Relaxed point defects in CdAlSbS (R3m)

Each is one defect in a periodic cell, named by the atoms that it adds and removes. Nearby atoms may have rearranged, and its site needn't be the most stable one. Unless it was free, the lattice is the bulk crystal's, which may come from another functional.

Zr in place of one Cd atom (Al12Cd11S12Sb12Zr, charge +2), relaxed in HSE06:
48
Lattice="-8.5332 2.4633 -6.8494 -2.1333 -8.6216 -6.8494 -10.6665 1.2317 6.8494" pbc="T T T"
Zr -10.675 -6.164 -13.469
Al -10.667 -3.718 -10.477
Sb -12.817 -4.913 -9.622
Sb -8.529 -4.924 -9.595
Cd -16.909 -4.863 -6.882
Cd -12.784 -4.933 -6.853
Cd -4.386 -4.87 -6.903
Cd -10.672 -1.369 -6.929
Cd -6.414 -1.35 -6.899
Cd -8.592 -4.959 -6.827
S -6.427 -6.157 -5.958
S -12.803 -2.466 -5.963
S -8.547 -2.486 -5.957
S -10.609 1.266 -6.007
S -14.891 -6.18 -5.902
S -10.709 -6.184 -5.883
S -17.055 -2.456 -5.946
Al -6.423 -6.153 -3.676
Al -17.072 -2.466 -3.667
Al -8.541 -2.485 -3.675
Al -4.305 -2.483 -3.692
Al -12.793 -2.445 -3.683
Al -14.916 1.228 -3.682
Al -14.948 -6.131 -3.624
Al -10.648 -6.147 -3.602
Al -10.647 1.244 -3.637
Al -6.422 1.243 -3.63
Sb -8.525 -7.41 -2.762
Sb -14.923 -3.666 -2.779
Sb -10.681 -3.677 -2.761
Sb -6.413 -3.702 -2.767
Sb -2.151 -3.691 -2.82
Sb -17.039 -0.005 -2.777
Sb -12.783 0.01 -2.788
Sb -8.531 -0.021 -2.773
Sb -4.273 -0.014 -2.818
Cd -4.391 0.066 -0.079
Cd -6.383 -3.682 -0.013
Cd -10.545 -3.601 -0.03
Cd -12.78 0.011 -0.027
Cd -8.535 0.014 -0.005
S -12.787 -5.02 0.857
S -14.927 -1.225 0.882
S -10.667 -1.188 0.945
S -6.406 -1.231 0.888
S -17.142 2.522 0.857
Al -10.651 -1.258 3.224
Sb -10.678 1.224 4.238

Zr in place of one Cd atom (Al12Cd11S12Sb12Zr, charge +1, atomic moments summing to 0.6 μB), loosely relaxed in HSE06:
48
Lattice="-8.5332 2.4633 -6.8494 -2.1333 -8.6216 -6.8494 -10.6665 1.2317 6.8494" pbc="T T T"
Zr -10.697 -6.182 -13.381
Al -10.656 -3.698 -10.509
Sb -12.796 -4.921 -9.632
Sb -8.529 -4.932 -9.599
Cd -16.96 -4.902 -6.873
Cd -12.782 -4.949 -6.865
Cd -10.677 -1.341 -6.91
Cd -8.567 -4.947 -6.838
S -6.408 -6.159 -5.964
S -17.059 -2.464 -5.95
S -12.808 -2.481 -5.966
S -8.534 -2.474 -5.964
S -10.69 1.214 -6
S -14.898 -6.179 -5.924
S -10.688 -6.177 -5.899
Al -6.408 -6.162 -3.681
Al -17.067 -2.47 -3.668
Al -12.795 -2.465 -3.683
Al -8.536 -2.477 -3.682
Al -4.283 -2.476 -3.68
Al -14.927 1.228 -3.681
Al -10.662 1.231 -3.661
Al -6.391 1.232 -3.659
Al -14.891 -6.171 -3.636
Al -10.688 -6.176 -3.607
Sb -8.526 -7.4 -2.769
Sb -14.924 -3.695 -2.78
Sb -10.667 -3.691 -2.771
Sb -6.403 -3.703 -2.771
Sb -2.128 -3.686 -2.804
Sb -17.056 -0.001 -2.779
Sb -12.79 -0.002 -2.776
Sb -8.524 -0.008 -2.785
Sb -4.251 -0.006 -2.797
Cd -4.366 0.041 -0.058
Cd -14.984 -3.663 -0.043
Cd -6.393 -3.693 -0.015
Cd -10.592 -3.631 -0.027
Cd -17.059 -0.058 -0.039
Cd -12.78 0.004 -0.016
Cd -8.542 0.016 -0.019
S -12.766 -4.95 0.874
S -14.925 -1.231 0.89
S -10.663 -1.204 0.924
S -6.417 -1.235 0.885
S -17.064 2.497 0.875
Al -10.651 -1.199 3.211
Sb -10.671 1.221 4.286

Zr in place of one Cd atom (Al12Cd11S12Sb12Zr, atomic moments summing to 1.2 μB), loosely relaxed in HSE06:
48
Lattice="-8.5332 2.4633 -6.8494 -2.1333 -8.6216 -6.8494 -10.6665 1.2317 6.8494" pbc="T T T"
Zr -10.649 -6.147 -13.374
Al -10.671 -3.671 -10.516
Sb -12.802 -4.921 -9.632
Sb -8.541 -4.93 -9.628
Cd -17.001 -4.923 -6.878
Cd -12.792 -4.938 -6.87
Cd -8.55 -4.934 -6.864
Cd -10.688 -1.258 -6.868
S -6.41 -6.161 -5.968
S -17.07 -2.464 -5.967
S -12.814 -2.475 -5.959
S -8.541 -2.468 -5.968
S -10.7 1.216 -5.952
S -14.911 -6.172 -5.942
S -10.673 -6.161 -5.946
Al -14.883 -6.19 -3.652
Al -10.71 -6.183 -3.652
Al -6.412 -6.163 -3.685
Al -17.074 -2.467 -3.683
Al -12.811 -2.471 -3.673
Al -8.544 -2.47 -3.685
Al -4.283 -2.472 -3.669
Al -14.944 1.227 -3.673
Al -10.68 1.225 -3.667
Al -6.383 1.218 -3.667
Sb -8.539 -7.39 -2.781
Sb -14.942 -3.706 -2.78
Sb -10.672 -3.699 -2.78
Sb -6.411 -3.701 -2.773
Sb -2.13 -3.672 -2.768
Sb -17.079 -0.001 -2.781
Sb -12.808 -0.006 -2.762
Sb -8.53 -0.003 -2.781
Sb -4.247 -0.007 -2.77
Cd -14.966 -3.667 -0.038
Cd -6.4 -3.694 -0.017
Cd -10.633 -3.641 -0.029
Cd -17.059 -0.039 -0.036
Cd -12.795 0.003 -0.008
Cd -8.542 0.014 -0.022
Cd -4.303 -0.002 -0.02
S -12.793 -4.866 0.891
S -14.933 -1.231 0.9
S -10.668 -1.206 0.907
S -6.419 -1.236 0.89
S -17.012 2.443 0.89
Al -10.668 -1.173 3.197
Sb -10.658 1.235 4.259

Cl in place of one S atom (Al12Cd12ClS11Sb12, charge -1), loosely relaxed in r2SCAN+rVV10:
48
Lattice="-8.5332 2.4633 -6.8494 -2.1333 -8.6216 -6.8494 -10.6665 1.2317 6.8494" pbc="T T T"
Al -10.533 -3.677 -10.457
Sb -12.733 -4.874 -9.668
Sb -8.513 -4.916 -9.323
Cd -13.227 -4.728 -7.007
Cd -17.178 -4.87 -6.907
Cd -10.609 -1.211 -6.854
Cd -8.824 -5.097 -6.344
Cl -11.703 -6.76 -6.163
S -6.284 -6.144 -6.007
S -8.462 -2.372 -6.005
S -10.63 1.252 -5.957
S -15.104 -6.129 -5.937
S -17.065 -2.465 -5.874
S -12.786 -2.414 -5.945
Al -10.35 -5.976 -4.248
Al -14.842 -6.165 -3.656
Al -6.345 -6.174 -3.749
Al -12.754 -2.46 -3.652
Al -4.26 -2.46 -3.682
Al -8.518 -2.407 -3.747
Al -14.906 1.268 -3.651
Al -10.618 1.258 -3.672
Al -17.097 -2.481 -3.564
Al -6.32 1.337 -3.608
Sb -8.529 -7.313 -2.824
Sb -10.596 -3.73 -2.823
Sb -6.413 -3.703 -2.801
Sb -2.101 -3.636 -2.755
Sb -12.753 0.025 -2.768
Sb -8.454 0.032 -2.812
Sb -4.199 -0.001 -2.759
Sb -14.893 -3.68 -2.748
Sb -17.033 0.026 -2.747
Cd -8.574 -0.485 -0.154
Cd -10.669 -3.826 -0.058
Cd -14.838 -3.695 0.017
Cd -6.417 -3.711 -0.021
Cd -12.744 0.03 0.006
Cd -4.219 0.036 -0.008
Cd -17.018 0.078 0.018
S -10.726 -1.4 0.914
S -6.347 -1.251 0.905
S -14.893 -1.21 0.887
S -12.738 -4.977 0.955
S -17.079 2.538 0.954
Al -10.627 -1.151 3.195
Sb -10.421 1.373 3.954
Cd -10.652 1.24 6.706

Cl in place of one S atom (Al25Cd25ClS24Sb25, charge +1), relaxed in r2SCAN+rVV10:
100
Lattice="-10.6665 -6.1583 6.8494 0 12.3166 6.8494 -10.6665 6.1583 -6.8494" pbc="T T T"
Al -12.824 4.915 -3.681
Al -8.508 4.916 -3.679
Al -10.665 8.653 -3.678
Sb -14.944 3.692 -2.767
Sb -10.667 3.707 -2.803
Sb -6.388 3.694 -2.763
Sb -12.793 7.389 -2.802
Sb -8.537 7.391 -2.801
Sb -10.665 11.101 -2.763
Cd -10.666 3.354 -0.105
Cd -13.094 7.558 -0.104
Cd -8.221 7.569 -0.105
Cd -14.949 3.686 -0.023
Cd -6.379 3.688 -0.017
Cd -10.663 11.103 -0.018
S -12.831 2.434 0.91
S -8.501 2.434 0.91
S -17.068 2.462 0.889
S -4.261 2.46 0.889
S -14.974 6.146 0.911
S -6.351 6.148 0.912
Cl -10.667 6.158 0.94
S -12.809 9.894 0.91
S -8.517 9.9 0.912
S -10.666 13.551 0.888
Al -14.924 -1.228 3.179
Al -10.666 -1.239 3.17
Al -6.408 -1.229 3.176
Al -17.054 2.473 3.166
Al -12.796 2.451 3.196
Al -8.536 2.45 3.197
Al -4.276 2.471 3.165
Al -19.195 6.169 3.179
Al -14.943 6.173 3.198
Al -6.387 6.172 3.198
Al -2.136 6.167 3.178
Al -17.076 9.862 3.171
Al -12.815 9.861 3.197
Al -8.517 9.863 3.198
Al -4.256 9.862 3.171
Al -14.938 13.544 3.176
Al -10.667 13.541 3.165
Al -6.396 13.546 3.179
Al -10.665 6.163 3.251
Sb -12.797 -2.465 4.08
Sb -8.535 -2.464 4.08
Sb -14.938 1.232 4.093
Sb -10.666 1.221 4.092
Sb -6.394 1.231 4.092
Sb -17.071 4.928 4.093
Sb -12.809 4.924 4.078
Sb -8.521 4.923 4.078
Sb -4.261 4.925 4.092
Sb -19.204 8.63 4.08
Sb -14.946 8.632 4.094
Sb -10.666 8.64 4.079
Sb -6.386 8.633 4.092
Sb -2.131 8.627 4.08
Sb -17.072 12.321 4.08
Sb -12.8 12.327 4.091
Sb -8.534 12.328 4.093
Sb -4.262 12.321 4.08
Cd -12.793 -2.466 6.834
Cd -8.536 -2.466 6.835
Cd -14.879 1.24 6.847
Cd -10.663 1.233 6.85
Cd -6.444 1.237 6.846
Cd -12.789 4.933 6.842
Cd -8.537 4.932 6.844
Cd -17.033 4.969 6.847
Cd -4.289 4.96 6.845
Cd -19.199 8.628 6.834
Cd -10.663 8.615 6.844
Cd -6.398 8.621 6.848
Cd -2.133 8.624 6.834
Cd -17.07 12.316 6.834
Cd -12.817 12.276 6.845
Cd -8.514 12.279 6.847
Cd -4.262 12.313 6.835
Cd -14.93 8.624 6.851
S -10.665 -3.699 7.746
S -12.784 -0.01 7.748
S -8.544 -0.011 7.749
S -14.923 3.701 7.737
S -10.665 3.695 7.734
S -6.405 3.698 7.738
S -17.068 7.408 7.749
S -12.799 7.392 7.734
S -8.532 7.391 7.735
S -4.264 7.404 7.747
S -19.202 11.086 7.746
S -14.948 11.082 7.75
S -10.666 11.079 7.737
S -6.385 11.078 7.747
S -2.13 11.085 7.744
Al -10.668 3.701 10.016
Al -12.798 7.391 10.016
Al -8.536 7.392 10.017
Sb -10.667 6.161 10.927
Cd -10.666 6.158 13.68

Cl in place of one S atom (Al12Cd12ClS11Sb12, charge -1), loosely relaxed in HSE06:
48
Lattice="-8.5332 2.4633 -6.8494 -2.1333 -8.6216 -6.8494 -10.6665 1.2317 6.8494" pbc="T T T"
Al -10.533 -3.696 -10.463
Sb -12.752 -4.868 -9.68
Sb -8.498 -4.907 -9.317
Cd -13.223 -4.738 -7.005
Cd -17.178 -4.872 -6.906
Cd -10.613 -1.206 -6.859
Cd -8.803 -5.085 -6.34
Cl -11.687 -6.75 -6.142
S -6.277 -6.157 -6.004
S -8.47 -2.36 -6.002
S -15.102 -6.135 -5.933
S -17.063 -2.463 -5.88
S -12.792 -2.426 -5.949
S -10.626 1.255 -5.948
Al -10.334 -5.968 -4.225
Al -6.362 -6.161 -3.747
Al -12.762 -2.457 -3.654
Al -4.242 -2.451 -3.666
Al -8.515 -2.429 -3.745
Al -14.905 1.258 -3.653
Al -10.619 1.259 -3.663
Al -14.845 -6.169 -3.648
Al -17.087 -2.476 -3.565
Al -6.333 1.346 -3.613
Sb -8.53 -7.336 -2.822
Sb -14.891 -3.687 -2.753
Sb -10.616 -3.72 -2.821
Sb -6.388 -3.69 -2.796
Sb -2.09 -3.663 -2.765
Sb -17.035 0.03 -2.754
Sb -12.751 0.025 -2.764
Sb -8.458 0.012 -2.828
Sb -4.216 0.019 -2.766
Cd -8.58 -0.47 -0.155
Cd -10.673 -3.823 -0.057
Cd -14.842 -3.69 0.008
Cd -6.412 -3.705 -0.024
Cd -12.746 0.029 0
Cd -4.217 0.031 -0.011
Cd -17.015 0.073 0.009
S -12.751 -4.976 0.946
S -10.729 -1.393 0.918
S -14.893 -1.211 0.901
S -6.361 -1.247 0.901
S -17.084 2.526 0.946
Al -10.63 -1.152 3.203
Sb -10.413 1.377 3.942
Cd -10.65 1.24 6.704

V in place of one Cd atom (Al12Cd11S12Sb12V, charge +3, atomic moments summing to 1.8 μB), loosely relaxed in r2SCAN+rVV10:
48
Lattice="-8.5332 2.4633 -6.8494 -2.1333 -8.6216 -6.8494 -10.6665 1.2317 6.8494" pbc="T T T"
V -10.663 -6.16 -13.492
Al -10.643 -3.734 -10.562
Sb -12.823 -4.932 -9.582
Sb -8.539 -4.927 -9.561
Cd -4.329 -4.93 -6.86
Cd -10.66 -1.277 -6.896
Cd -6.436 -1.278 -6.859
Cd -8.604 -4.964 -6.794
Cd -17.019 -4.909 -6.819
Cd -12.817 -4.931 -6.816
Cd -14.931 -1.228 -6.828
S -10.528 1.311 -6.056
S -6.43 -6.168 -5.97
S -17.069 -2.465 -5.952
S -12.793 -2.453 -5.979
S -8.557 -2.48 -5.967
S -14.926 -6.186 -5.913
S -10.73 -6.192 -5.898
Al -6.379 -6.142 -3.708
Al -8.51 -2.453 -3.704
Al -4.256 -2.459 -3.749
Al -17.038 -2.446 -3.689
Al -12.753 -2.429 -3.715
Al -14.882 1.259 -3.715
Al -10.602 1.269 -3.738
Al -6.418 1.27 -3.708
Al -10.66 -6.153 -3.631
Al -14.9 -6.142 -3.646
Sb -14.923 -3.678 -2.751
Sb -2.167 -3.728 -2.803
Sb -12.774 0.021 -2.78
Sb -4.308 -0.015 -2.802
Sb -8.539 -7.398 -2.72
Sb -10.679 -3.693 -2.723
Sb -6.416 -3.704 -2.741
Sb -17.053 0.004 -2.749
Sb -8.549 -0.013 -2.732
Cd -10.628 -3.668 0.028
Cd -12.789 0.006 -0.015
Cd -8.549 -0.007 0.033
Cd -4.302 0.029 -0.046
S -12.804 -5.104 0.834
S -14.942 -1.234 0.844
S -17.217 2.547 0.837
S -10.689 -1.214 0.934
S -6.39 -1.226 0.871
Al -10.636 -1.21 3.199
Sb -10.695 1.216 4.292

V in place of one Cd atom (Al12Cd11S12Sb12V, charge +1, atomic moments summing to 1.8 μB), loosely relaxed in r2SCAN+rVV10:
48
Lattice="-8.5332 2.4633 -6.8494 -2.1333 -8.6216 -6.8494 -10.6665 1.2317 6.8494" pbc="T T T"
V -10.689 -6.171 -13.501
Al -10.665 -3.741 -10.535
Sb -12.81 -4.918 -9.608
Sb -8.531 -4.923 -9.579
Cd -4.305 -4.926 -6.874
Cd -10.653 -1.28 -6.924
Cd -6.423 -1.257 -6.874
Cd -8.587 -4.956 -6.814
Cd -17.015 -4.906 -6.847
Cd -12.795 -4.929 -6.844
S -6.416 -6.161 -5.955
S -12.786 -2.451 -5.969
S -8.546 -2.472 -5.956
S -10.546 1.303 -6.027
S -14.911 -6.174 -5.909
S -10.717 -6.187 -5.875
S -17.063 -2.462 -5.937
Al -6.413 -6.156 -3.672
Al -17.068 -2.464 -3.656
Al -8.539 -2.474 -3.673
Al -4.283 -2.471 -3.71
Al -12.787 -2.446 -3.688
Al -14.915 1.233 -3.688
Al -10.632 1.254 -3.698
Al -6.44 1.258 -3.686
Al -14.918 -6.154 -3.622
Al -10.686 -6.17 -3.585
Sb -14.917 -3.676 -2.771
Sb -6.403 -3.695 -2.767
Sb -2.144 -3.711 -2.831
Sb -17.047 0.005 -2.77
Sb -12.768 0.02 -2.799
Sb -8.534 -0.012 -2.761
Sb -4.286 0 -2.828
Sb -8.529 -7.404 -2.748
Sb -10.675 -3.685 -2.747
Cd -4.305 0.04 -0.072
Cd -10.626 -3.669 0.004
Cd -6.391 -3.69 -0.009
Cd -12.775 0.013 -0.031
Cd -8.534 0.004 0.004
S -12.794 -5.105 0.842
S -17.219 2.561 0.842
S -14.93 -1.226 0.862
S -10.669 -1.208 0.938
S -6.383 -1.226 0.881
Al -10.658 -1.222 3.224
Sb -10.684 1.22 4.295

V in place of one Cd atom (Al12Cd11S12Sb12V, charge -1, atomic moments summing to 3 μB), loosely relaxed in r2SCAN+rVV10:
48
Lattice="-8.5332 2.4633 -6.8494 -2.1333 -8.6216 -6.8494 -10.6665 1.2317 6.8494" pbc="T T T"
V -10.583 -6.101 -13.319
Al -10.687 -3.71 -10.559
Sb -12.809 -4.921 -9.603
Sb -8.555 -4.939 -9.623
Cd -17.074 -4.969 -6.859
Cd -8.561 -4.944 -6.85
Cd -10.651 -1.179 -6.874
Cd -12.81 -4.92 -6.836
S -6.405 -6.164 -5.965
S -17.092 -2.477 -5.982
S -8.542 -2.466 -5.967
S -12.797 -2.44 -5.968
S -10.55 1.296 -5.988
S -14.929 -6.17 -5.928
S -10.696 -6.174 -5.928
Al -6.414 -6.167 -3.684
Al -17.087 -2.473 -3.698
Al -12.81 -2.458 -3.685
Al -8.551 -2.472 -3.686
Al -4.257 -2.459 -3.675
Al -14.932 1.223 -3.682
Al -6.423 1.221 -3.707
Al -10.629 1.253 -3.711
Al -14.867 -6.206 -3.634
Al -10.753 -6.211 -3.635
Sb -8.551 -7.393 -2.775
Sb -14.945 -3.702 -2.798
Sb -10.682 -3.713 -2.78
Sb -6.403 -3.695 -2.783
Sb -2.122 -3.702 -2.785
Sb -17.077 -0.004 -2.795
Sb -12.775 0.014 -2.798
Sb -8.533 -0.012 -2.751
Sb -4.264 0.011 -2.787
Cd -14.961 -3.661 -0.037
Cd -10.701 -3.671 -0.013
Cd -6.413 -3.7 -0.017
Cd -17.055 -0.036 -0.036
Cd -12.778 0.013 -0.027
Cd -8.529 -0.009 0.015
Cd -4.208 -0.013 -0.023
S -12.863 -4.92 0.862
S -14.914 -1.218 0.891
S -10.673 -1.217 0.922
S -6.375 -1.238 0.884
S -17.107 2.41 0.865
Al -10.676 -1.15 3.217
Sb -10.674 1.229 4.345

V in place of one Cd atom (Al12Cd11S12Sb12V, atomic moments summing to 2.5 μB), loosely relaxed in r2SCAN+rVV10:
48
Lattice="-8.5332 2.4633 -6.8494 -2.1333 -8.6216 -6.8494 -10.6665 1.2317 6.8494" pbc="T T T"
V -10.574 -6.105 -13.412
Al -10.693 -3.686 -10.537
Sb -12.815 -4.92 -9.611
Sb -8.562 -4.942 -9.627
Cd -17.041 -4.95 -6.855
Cd -8.586 -4.955 -6.854
Cd -10.644 -1.199 -6.873
Cd -12.801 -4.922 -6.846
S -6.425 -6.157 -5.965
S -17.088 -2.476 -5.97
S -8.546 -2.483 -5.965
S -12.792 -2.444 -5.969
S -10.533 1.313 -6.013
S -14.913 -6.171 -5.915
S -10.711 -6.184 -5.902
Al -6.422 -6.16 -3.682
Al -17.09 -2.475 -3.687
Al -12.806 -2.457 -3.686
Al -8.548 -2.481 -3.683
Al -4.272 -2.465 -3.686
Al -14.931 1.225 -3.685
Al -10.645 1.248 -3.715
Al -6.408 1.206 -3.69
Al -14.887 -6.18 -3.622
Al -10.724 -6.193 -3.606
Sb -8.542 -7.4 -2.761
Sb -14.944 -3.683 -2.783
Sb -10.681 -3.7 -2.764
Sb -6.406 -3.697 -2.774
Sb -2.134 -3.688 -2.784
Sb -17.062 -0.013 -2.782
Sb -12.777 0.013 -2.801
Sb -8.54 -0.016 -2.767
Sb -4.262 -0.001 -2.786
Cd -14.979 -3.664 -0.03
Cd -10.677 -3.665 -0.007
Cd -6.406 -3.697 -0.014
Cd -17.062 -0.055 -0.031
Cd -12.77 0.017 -0.033
Cd -8.531 -0.003 -0.001
Cd -4.232 0.006 -0.024
S -12.863 -4.95 0.856
S -14.911 -1.219 0.883
S -10.668 -1.209 0.933
S -6.381 -1.232 0.881
S -17.116 2.422 0.855
Al -10.664 -1.181 3.226
Sb -10.678 1.225 4.313

V in place of one Cd atom (Al12Cd11S12Sb12V, charge +2, atomic moments summing to 1.3 μB), loosely relaxed in r2SCAN+rVV10:
48
Lattice="-8.5332 2.4633 -6.8494 -2.1333 -8.6216 -6.8494 -10.6665 1.2317 6.8494" pbc="T T T"
V -10.663 -6.159 -13.487
Al -10.655 -3.74 -10.543
Sb -12.817 -4.92 -9.596
Sb -8.532 -4.924 -9.575
Cd -4.322 -4.927 -6.874
Cd -10.655 -1.272 -6.904
Cd -6.431 -1.274 -6.872
Cd -8.602 -4.963 -6.813
Cd -17.013 -4.901 -6.831
Cd -12.808 -4.926 -6.833
Cd -14.924 -1.225 -6.835
S -6.426 -6.164 -5.967
S -8.552 -2.48 -5.965
S -12.786 -2.449 -5.97
S -10.522 1.315 -6.039
S -14.918 -6.181 -5.911
S -10.729 -6.194 -5.891
S -17.063 -2.461 -5.941
Al -6.395 -6.152 -3.696
Al -17.058 -2.459 -3.665
Al -8.53 -2.463 -3.693
Al -4.269 -2.463 -3.736
Al -12.775 -2.435 -3.696
Al -14.897 1.24 -3.697
Al -10.617 1.26 -3.709
Al -6.434 1.263 -3.689
Al -10.68 -6.164 -3.615
Al -14.911 -6.148 -3.636
Sb -14.917 -3.681 -2.765
Sb -6.415 -3.702 -2.751
Sb -2.16 -3.718 -2.813
Sb -17.053 0.009 -2.763
Sb -12.763 0.025 -2.797
Sb -4.297 -0.009 -2.811
Sb -8.54 -7.399 -2.734
Sb -10.681 -3.695 -2.732
Sb -8.537 -0.017 -2.748
Cd -4.296 0.031 -0.055
Cd -10.62 -3.667 0.017
Cd -12.78 0.012 -0.033
Cd -8.539 -0.006 0.013
S -12.8 -5.105 0.84
S -14.935 -1.231 0.849
S -17.217 2.552 0.843
S -10.681 -1.209 0.935
S -6.383 -1.224 0.879
Al -10.648 -1.215 3.209
Sb -10.697 1.215 4.298

V in place of one Cd atom (Al12Cd11S12Sb12V, charge +1, atomic moments summing to 1.9 μB), loosely relaxed in HSE06:
48
Lattice="-8.5332 2.4633 -6.8494 -2.1333 -8.6216 -6.8494 -10.6665 1.2317 6.8494" pbc="T T T"
V -10.679 -6.164 -13.498
Al -10.669 -3.753 -10.53
Sb -12.81 -4.924 -9.602
Sb -8.53 -4.926 -9.581
Cd -17.016 -4.896 -6.857
Cd -4.313 -4.924 -6.881
Cd -10.65 -1.283 -6.922
Cd -6.424 -1.265 -6.881
Cd -8.579 -4.951 -6.819
Cd -12.795 -4.93 -6.841
S -6.415 -6.163 -5.952
S -12.786 -2.45 -5.967
S -8.546 -2.472 -5.952
S -10.536 1.31 -6.034
S -14.922 -6.171 -5.913
S -10.706 -6.182 -5.881
S -17.062 -2.46 -5.935
Al -6.411 -6.159 -3.667
Al -17.068 -2.466 -3.651
Al -12.789 -2.45 -3.685
Al -8.54 -2.472 -3.667
Al -4.285 -2.472 -3.705
Al -14.918 1.234 -3.684
Al -10.626 1.256 -3.697
Al -6.453 1.258 -3.68
Al -14.918 -6.16 -3.624
Al -10.689 -6.172 -3.589
Sb -8.53 -7.399 -2.752
Sb -14.916 -3.681 -2.769
Sb -10.674 -3.687 -2.752
Sb -6.401 -3.695 -2.769
Sb -2.142 -3.715 -2.83
Sb -17.049 0.007 -2.772
Sb -12.765 0.019 -2.801
Sb -8.537 -0.01 -2.751
Sb -4.29 0.006 -2.829
Cd -4.307 0.043 -0.072
Cd -10.618 -3.671 -0.008
Cd -6.389 -3.688 -0.013
Cd -12.776 0.014 -0.033
Cd -8.536 0.005 0.006
S -12.798 -5.099 0.84
S -17.216 2.555 0.841
S -14.933 -1.228 0.865
S -10.673 -1.218 0.934
S -6.384 -1.225 0.883
Al -10.662 -1.217 3.223
Sb -10.679 1.225 4.306

V in place of one Cd atom (Al12Cd11S12Sb12V, atomic moments summing to 2.6 μB), relaxed in HSE06:
48
Lattice="-8.5332 2.4633 -6.8494 -2.1333 -8.6216 -6.8494 -10.6665 1.2317 6.8494" pbc="T T T"
V -10.579 -6.107 -13.414
Al -10.695 -3.682 -10.535
Sb -12.81 -4.923 -9.611
Sb -8.562 -4.944 -9.639
Cd -8.579 -4.95 -6.867
Cd -17.043 -4.948 -6.859
Cd -10.642 -1.2 -6.869
Cd -12.798 -4.923 -6.849
S -6.428 -6.155 -5.963
S -17.089 -2.474 -5.971
S -8.546 -2.486 -5.963
S -12.79 -2.446 -5.967
S -10.558 1.299 -6
S -14.917 -6.167 -5.922
S -10.697 -6.177 -5.916
Al -6.419 -6.165 -3.678
Al -17.089 -2.476 -3.687
Al -12.809 -2.459 -3.683
Al -8.551 -2.475 -3.678
Al -4.271 -2.464 -3.682
Al -14.934 1.223 -3.682
Al -10.646 1.245 -3.705
Al -6.405 1.201 -3.688
Al -14.878 -6.19 -3.627
Al -10.732 -6.196 -3.62
Sb -8.548 -7.397 -2.77
Sb -14.944 -3.697 -2.784
Sb -10.682 -3.703 -2.769
Sb -6.405 -3.696 -2.777
Sb -2.127 -3.683 -2.776
Sb -17.074 -0.009 -2.786
Sb -12.777 0.012 -2.787
Sb -8.536 -0.009 -2.761
Sb -4.256 0.002 -2.775
Cd -14.982 -3.668 -0.036
Cd -10.677 -3.665 -0.012
Cd -6.404 -3.695 -0.014
Cd -17.066 -0.055 -0.036
Cd -12.772 0.016 -0.025
Cd -8.531 0 -0.002
Cd -4.231 0.009 -0.022
S -12.861 -4.925 0.863
S -14.921 -1.225 0.883
S -10.667 -1.215 0.927
S -6.383 -1.229 0.882
S -17.095 2.412 0.861
Al -10.667 -1.169 3.221
Sb -10.669 1.229 4.32

V in place of one Cd atom (Al12Cd11S12Sb12V, charge -1, atomic moments summing to 3 μB), relaxed in HSE06:
48
Lattice="-8.5332 2.4633 -6.8494 -2.1333 -8.6216 -6.8494 -10.6665 1.2317 6.8494" pbc="T T T"
V -10.588 -6.104 -13.301
Al -10.69 -3.716 -10.565
Sb -12.808 -4.923 -9.603
Sb -8.554 -4.942 -9.639
Cd -17.066 -4.969 -6.865
Cd -8.557 -4.939 -6.862
Cd -10.65 -1.181 -6.871
Cd -12.805 -4.922 -6.84
S -6.412 -6.163 -5.962
S -17.097 -2.478 -5.981
S -8.543 -2.471 -5.961
S -12.798 -2.443 -5.967
S -10.579 1.278 -5.982
S -14.926 -6.168 -5.93
S -10.686 -6.17 -5.932
Al -6.413 -6.169 -3.679
Al -17.084 -2.473 -3.696
Al -12.81 -2.46 -3.682
Al -8.551 -2.47 -3.68
Al -4.257 -2.457 -3.676
Al -14.931 1.222 -3.681
Al -6.43 1.219 -3.714
Al -10.629 1.254 -3.708
Al -14.864 -6.211 -3.633
Al -10.754 -6.208 -3.638
Sb -8.556 -7.391 -2.782
Sb -14.943 -3.706 -2.793
Sb -10.68 -3.712 -2.781
Sb -6.4 -3.695 -2.785
Sb -2.12 -3.703 -2.781
Sb -17.079 -0.001 -2.794
Sb -12.773 0.011 -2.786
Sb -8.536 -0.01 -2.753
Sb -4.267 0.017 -2.778
Cd -14.961 -3.667 -0.038
Cd -10.7 -3.666 -0.019
Cd -6.414 -3.7 -0.019
Cd -17.059 -0.032 -0.036
Cd -12.781 0.012 -0.021
Cd -8.53 -0.005 0.008
Cd -4.209 -0.011 -0.021
S -12.854 -4.896 0.86
S -14.923 -1.223 0.889
S -10.671 -1.217 0.92
S -6.38 -1.237 0.884
S -17.08 2.406 0.862
Al -10.678 -1.146 3.217
Sb -10.665 1.233 4.343

V in place of one Cd atom (Al12Cd11S12Sb12V, charge +3, atomic moments summing to 1.9 μB), relaxed in HSE06:
48
Lattice="-8.5332 2.4633 -6.8494 -2.1333 -8.6216 -6.8494 -10.6665 1.2317 6.8494" pbc="T T T"
V -10.666 -6.159 -13.494
Al -10.643 -3.739 -10.559
Sb -12.822 -4.938 -9.577
Sb -8.54 -4.93 -9.566
Cd -4.331 -4.93 -6.865
Cd -10.657 -1.28 -6.897
Cd -6.438 -1.28 -6.863
Cd -8.593 -4.958 -6.801
Cd -17.025 -4.901 -6.828
Cd -12.816 -4.934 -6.814
Cd -14.927 -1.226 -6.83
S -10.532 1.309 -6.052
S -6.427 -6.169 -5.963
S -12.791 -2.456 -5.974
S -8.556 -2.478 -5.961
S -14.938 -6.181 -5.917
S -10.717 -6.185 -5.902
S -17.066 -2.462 -5.946
Al -6.371 -6.144 -3.701
Al -4.254 -2.457 -3.741
Al -17.034 -2.445 -3.684
Al -12.752 -2.431 -3.711
Al -8.508 -2.446 -3.698
Al -14.881 1.258 -3.711
Al -10.6 1.27 -3.733
Al -6.425 1.271 -3.706
Al -10.66 -6.153 -3.636
Al -14.895 -6.149 -3.649
Sb -14.924 -3.689 -2.757
Sb -2.165 -3.73 -2.806
Sb -17.061 0.008 -2.756
Sb -12.772 0.019 -2.777
Sb -4.31 -0.01 -2.805
Sb -8.541 -7.397 -2.73
Sb -10.679 -3.694 -2.732
Sb -6.419 -3.705 -2.742
Sb -8.555 -0.01 -2.728
Cd -10.626 -3.675 0.019
Cd -12.792 0.006 -0.011
Cd -8.552 -0.005 0.035
Cd -4.305 0.032 -0.048
S -12.808 -5.097 0.835
S -17.215 2.542 0.837
S -14.946 -1.237 0.853
S -10.69 -1.226 0.93
S -6.392 -1.225 0.876
Al -10.639 -1.203 3.197
Sb -10.689 1.218 4.289
